Relaxed point defects in InGa3N4 (Cm)

Each is one defect in a periodic cell, named by the atoms that it adds and removes. Nearby atoms may have rearranged, and its site needn't be the most stable one. Unless it was free, the lattice is the bulk crystal's, which may come from another functional.

Tc in place of one Ga atom (Ga26In9N36Tc, charge +4), loosely relaxed in r2SCAN:
72
Lattice="0 -9.7984 0 9.4126 0 5.0259 -8.6812 -4.8992 5.0246" pbc="T T T"
In 0.002 -6.525 0.008
In -0.002 -3.277 0.009
N 1.874 -0.005 1.003
N -1.524 -9.798 1.474
N -1.519 -6.534 1.471
N -1.522 -3.264 1.472
Ga -1.357 -11.443 2.53
Tc 4.685 -9.8 2.507
Ga -1.355 -8.153 2.529
Ga -1.342 -4.899 2.518
Ga 4.697 -6.456 2.584
Ga 4.695 -3.35 2.588
Ga -4.623 -11.431 2.939
Ga 1.319 -9.804 2.87
Ga -4.625 -8.176 2.938
Ga 1.42 -6.533 2.908
Ga -4.614 -4.903 2.896
Ga 1.418 -3.274 2.907
N 6.288 -9.798 3.402
N -5.621 -13.074 3.47
N 0.427 -11.433 3.478
N -5.621 -9.804 3.479
N 0.432 -8.173 3.481
N -5.618 -6.533 3.472
N 6.447 -6.53 3.479
N 0.424 -4.904 3.475
N 6.444 -3.28 3.479
N -2.867 -11.422 3.732
N 3.285 -9.803 3.651
N -2.868 -8.177 3.729
N 3.18 -6.556 3.712
N -2.868 -4.899 3.719
N 3.178 -3.239 3.712
In -2.587 -6.537 4.945
In -2.587 -3.26 4.949
In -2.629 -9.799 5.023
In 3.374 -4.898 5.017
In 9.385 -0.001 5.012
In 3.382 -8.101 5.085
In 3.383 -1.697 5.089
Ga -5.951 -13.064 5.407
Ga -5.953 -6.544 5.407
Ga 0.181 -11.418 5.475
Ga -5.859 -9.804 5.465
Ga 0.182 -8.189 5.474
Ga 6.216 -6.525 5.5
Ga 0.191 -4.904 5.47
Ga 6.216 -3.281 5.5
Ga 6.175 -9.801 5.636
N -6.784 -11.443 6.025
N -0.769 -9.803 6.027
N -6.786 -8.164 6.024
N 5.253 -8.164 6.034
N -0.775 -6.542 6.011
N 5.251 -4.903 6.013
N -0.774 -3.269 6.012
N 5.255 -1.641 6.033
N -4.164 -13.159 6.54
N 1.849 -11.424 6.488
N -4.174 -9.8 6.477
N 1.848 -8.179 6.489
N -4.161 -6.438 6.542
N 1.857 -4.9 6.479
Ga 2.019 -13.073 7.545
Ga 2.02 -6.527 7.543
Ga 2.028 -9.802 7.571
Ga -1.166 -12.95 7.895
Ga -1.195 -9.804 7.935
Ga -1.165 -6.664 7.893
N 0.519 -13.065 8.752
N 0.532 -9.801 8.761
N 0.518 -6.536 8.751

Tc in place of one Ga atom (Ga26In9N36Tc, charge +2, atomic moments summing to 1.8 μB), loosely relaxed in r2SCAN:
72
Lattice="0 -9.7984 0 9.4126 0 5.0259 -8.6812 -4.8992 5.0246" pbc="T T T"
N -1.52 -9.8 1.458
N -1.522 -6.534 1.466
N -1.523 -3.268 1.466
Ga -1.357 -11.437 2.522
Tc 4.647 -9.798 2.504
Ga -1.357 -8.162 2.522
Ga -1.349 -4.901 2.522
Ga 4.687 -6.484 2.561
Ga 4.687 -3.316 2.563
Ga -4.612 -11.43 2.924
Ga 1.363 -9.804 2.898
Ga -4.614 -8.176 2.924
Ga 1.422 -6.534 2.912
Ga -4.611 -4.904 2.904
Ga 1.422 -3.274 2.913
N 6.389 -9.804 3.445
N -5.619 -13.069 3.47
N 0.419 -11.435 3.478
N -5.619 -9.804 3.477
N 0.422 -8.172 3.479
N -5.619 -6.536 3.472
N 6.445 -6.532 3.479
N 0.418 -4.904 3.476
N 6.445 -3.277 3.478
N -2.859 -11.425 3.726
N 3.208 -9.8 3.717
N -2.86 -8.175 3.723
N 3.178 -6.543 3.722
N -2.862 -4.901 3.722
N 3.177 -3.256 3.723
In -2.636 -9.799 5.019
In -2.608 -6.54 4.973
In 9.409 -6.53 5.025
In 3.376 -4.899 5.022
In -2.606 -3.26 4.974
In 9.408 -3.271 5.025
In 3.382 -8.121 5.067
In 3.384 -1.677 5.067
Ga -5.902 -13.055 5.435
Ga -5.905 -6.551 5.436
Ga 0.176 -11.427 5.481
Ga -5.861 -9.803 5.47
Ga 6.195 -9.802 5.536
Ga 0.176 -8.18 5.481
Ga 6.212 -6.53 5.49
Ga 0.184 -4.905 5.477
Ga 6.213 -3.278 5.49
N -6.799 -11.437 6.023
N -0.772 -9.804 6.027
N -6.8 -8.169 6.023
N 5.258 -8.167 6.029
N -0.772 -6.54 6.018
N -6.786 -4.903 6.033
N 5.253 -4.904 6.019
N -0.771 -3.27 6.02
N 5.26 -1.64 6.028
N -4.165 -13.08 6.491
N 1.852 -11.427 6.489
N -4.175 -9.798 6.476
N 1.85 -8.174 6.49
N -4.166 -6.516 6.494
N 1.856 -4.901 6.486
Ga 2.018 -13.07 7.549
Ga 2.017 -6.53 7.549
Ga 2.025 -9.801 7.565
Ga -1.205 -13.022 7.922
Ga -1.211 -9.804 7.94
Ga -1.206 -6.587 7.92
N 0.52 -13.067 8.753
N 0.529 -9.8 8.757
N 0.519 -6.531 8.754
In 0.734 -4.899 10.043

Tc in place of one Ga atom (Ga26In9N36Tc), loosely relaxed in r2SCAN:
72
Lattice="0 -9.7984 0 9.4126 0 5.0259 -8.6812 -4.8992 5.0246" pbc="T T T"
N -1.532 -6.52 1.435
N -1.531 -3.276 1.435
N -1.491 -9.797 1.461
Ga -1.395 -8.137 2.504
Ga 4.69 -6.526 2.52
Ga -1.357 -4.898 2.507
Ga 4.689 -3.269 2.52
Ga -1.387 -1.659 2.505
Ga -4.614 -11.43 2.893
Tc 1.252 -9.795 2.876
Ga -4.616 -8.173 2.894
Ga 1.441 -6.509 2.908
Ga -4.598 -4.902 2.907
Ga 1.44 -3.29 2.91
N -5.607 -13.065 3.458
N -5.616 -9.801 3.472
N 6.436 -9.802 3.47
N 0.361 -8.11 3.493
N -5.608 -6.537 3.456
N 6.452 -6.532 3.47
N 0.411 -4.902 3.469
N 6.452 -3.271 3.47
N 0.359 -1.696 3.49
N 3.135 -9.794 3.637
N -2.869 -11.427 3.712
N -2.872 -8.166 3.712
N 3.187 -6.528 3.721
N -2.844 -4.898 3.715
N 3.188 -3.267 3.72
In 3.376 -11.403 4.984
In -2.642 -9.796 5.004
In 3.374 -8.187 4.987
In -2.625 -6.536 5
In -8.632 -4.896 5.013
In 3.388 -4.896 5.018
In -2.626 -3.258 4.999
Ga -5.811 -13.048 5.457
Ga 0.182 -11.445 5.514
Ga -5.845 -9.801 5.473
Ga 6.22 -9.803 5.471
Ga 0.18 -8.158 5.518
Ga -5.813 -6.554 5.458
Ga 6.199 -6.532 5.46
Ga 0.185 -4.901 5.481
Ga 6.2 -3.272 5.462
N -6.797 -11.436 6.017
N -0.773 -9.8 6.026
N -6.796 -8.166 6.017
N 5.256 -8.175 6.003
N -0.769 -6.526 6.031
N -6.734 -4.902 5.965
N 5.258 -4.903 6.016
N -0.77 -3.279 6.03
N 5.257 -1.631 6.004
N -4.139 -13.043 6.466
N 1.874 -11.429 6.487
N -4.165 -9.797 6.477
N 1.872 -8.166 6.487
N -4.141 -6.551 6.465
N 1.864 -4.899 6.481
Ga 2.035 -13.065 7.547
Ga 2.034 -6.529 7.547
Ga -4.004 -4.898 7.502
Ga 2.035 -9.799 7.553
Ga -1.226 -13.071 7.943
Ga -1.219 -9.801 7.943
Ga -1.225 -6.531 7.944
N 0.532 -13.065 8.745
N 0.535 -9.797 8.747
N 0.533 -6.529 8.746
In 0.741 -11.434 10.036
In 0.742 -8.16 10.037

Tc in place of one Ga atom (Ga26In9N36Tc, charge +1, atomic moments summing to 0.9 μB), loosely relaxed in r2SCAN:
72
Lattice="0 -9.7984 0 9.4126 0 5.0259 -8.6812 -4.8992 5.0246" pbc="T T T"
In -0.002 -6.531 0.004
In -0.003 -3.269 0.002
N 1.879 -6.532 1.006
N 1.877 -3.274 1.005
N -1.503 -9.8 1.454
N -1.518 -6.532 1.474
N -1.518 -3.272 1.475
Ga -1.351 -11.432 2.522
Ga -1.351 -8.168 2.525
Ga -1.343 -4.903 2.534
Ga 4.698 -6.485 2.574
Ga 4.699 -3.311 2.575
Ga -4.595 -11.428 2.92
Ga 1.383 -9.804 2.919
Ga -4.596 -8.177 2.923
Ga 1.434 -6.538 2.925
Ga -4.602 -4.903 2.918
Ga 1.433 -3.273 2.925
N 6.41 -9.803 3.443
N -5.611 -13.064 3.469
N 0.417 -11.441 3.481
N -5.608 -9.803 3.485
N 0.418 -8.168 3.483
N -5.611 -6.54 3.472
N 6.463 -6.53 3.492
N 0.426 -4.906 3.485
N 6.465 -3.279 3.492
N -2.846 -11.42 3.728
N 3.173 -9.804 3.725
N -2.847 -8.177 3.73
N 3.185 -6.544 3.743
N -2.852 -4.902 3.738
N 3.185 -3.261 3.743
In -2.635 -9.8 5.032
In -2.61 -6.547 4.998
In -8.645 -4.899 5.028
In 3.383 -4.901 5.036
In -2.6 -3.252 4.989
In 3.4 -8.159 5.056
In 3.403 -1.648 5.056
Ga -5.874 -13.036 5.439
Ga -5.874 -6.567 5.444
Ga 0.186 -11.43 5.485
Ga -5.852 -9.802 5.484
Ga 6.213 -9.801 5.484
Ga 0.184 -8.177 5.486
Ga 6.216 -6.532 5.495
Ga 0.189 -4.906 5.486
Ga 6.218 -3.277 5.494
N -0.765 -9.804 6.032
N 5.273 -8.17 6.034
N -0.762 -6.542 6.025
N -6.743 -4.901 6.042
N 5.261 -4.905 6.032
N -0.758 -3.268 6.027
N 5.277 -1.638 6.032
N -4.157 -13.004 6.471
N 1.863 -11.429 6.491
N -4.169 -9.798 6.492
N 1.861 -8.173 6.493
N -4.166 -6.587 6.483
N 1.861 -4.902 6.497
Tc -4.084 -4.887 7.439
Ga 2.023 -13.066 7.552
Ga 2.038 -9.802 7.566
Ga 2.025 -6.535 7.554
Ga -1.213 -13.056 7.936
Ga -1.2 -9.804 7.95
Ga -1.215 -6.548 7.935
N 0.531 -13.069 8.762
N 0.544 -9.801 8.761
N 0.531 -6.529 8.761

Tc in place of one Ga atom (Ga26In9N36Tc, charge +3, atomic moments summing to 0.9 μB), loosely relaxed in r2SCAN:
72
Lattice="0 -9.7984 0 9.4126 0 5.0259 -8.6812 -4.8992 5.0246" pbc="T T T"
In -0.002 -6.529 0.012
In -0.005 -3.273 0.009
N -1.526 -9.8 1.467
N -1.524 -6.536 1.474
N -1.525 -3.267 1.475
Ga -1.361 -11.438 2.53
Tc 4.679 -9.801 2.506
Ga -1.361 -8.162 2.53
Ga -1.351 -4.902 2.525
Ga 4.686 -6.472 2.587
Ga 4.687 -3.334 2.59
Ga -4.619 -11.428 2.93
Ga 1.344 -9.804 2.875
Ga -4.622 -8.18 2.93
Ga 1.418 -6.536 2.915
Ga -4.615 -4.905 2.899
Ga 1.417 -3.274 2.914
N 6.345 -9.8 3.42
N -5.62 -13.071 3.468
N 0.422 -11.432 3.477
N -5.624 -9.805 3.481
N 0.423 -8.175 3.479
N -5.62 -6.537 3.47
N 6.446 -6.532 3.484
N 0.418 -4.905 3.476
N 6.447 -3.276 3.484
N -2.867 -11.422 3.734
N 3.237 -9.809 3.657
N -2.87 -8.178 3.733
N 3.172 -6.554 3.732
N -2.871 -4.902 3.725
N 3.172 -3.249 3.731
In -2.638 -9.8 5.03
In -2.61 -6.541 4.964
In 3.369 -4.901 5.03
In -2.608 -3.261 4.963
In 3.379 -8.126 5.078
In 3.381 -1.681 5.08
Ga -5.925 -13.06 5.417
Ga -5.93 -6.548 5.417
Ga 0.175 -11.42 5.475
Ga -5.859 -9.804 5.471
Ga 0.173 -8.188 5.476
Ga 6.211 -6.531 5.499
Ga 0.182 -4.904 5.473
Ga 6.213 -3.279 5.498
Ga 6.184 -9.803 5.574
N -6.788 -11.443 6.029
N -0.774 -9.804 6.032
N -6.791 -8.166 6.027
N 5.252 -8.169 6.032
N -0.782 -6.542 6.01
N -6.796 -4.903 6.018
N 5.25 -4.905 6.017
N -0.779 -3.267 6.011
N 5.255 -1.64 6.031
N -4.164 -13.11 6.543
N 1.846 -11.425 6.49
N -4.178 -9.801 6.489
N 1.844 -8.18 6.49
N -4.173 -6.489 6.548
N 1.848 -4.902 6.488
Ga 2.015 -13.071 7.549
Ga 2.015 -6.531 7.547
Ga 2.022 -9.803 7.573
Ga -1.18 -12.98 7.903
Ga -1.203 -9.803 7.944
Ga -1.184 -6.621 7.903
N 0.517 -13.064 8.756
N 0.53 -9.802 8.767
N 0.516 -6.536 8.754
In 0.715 -4.901 10.039
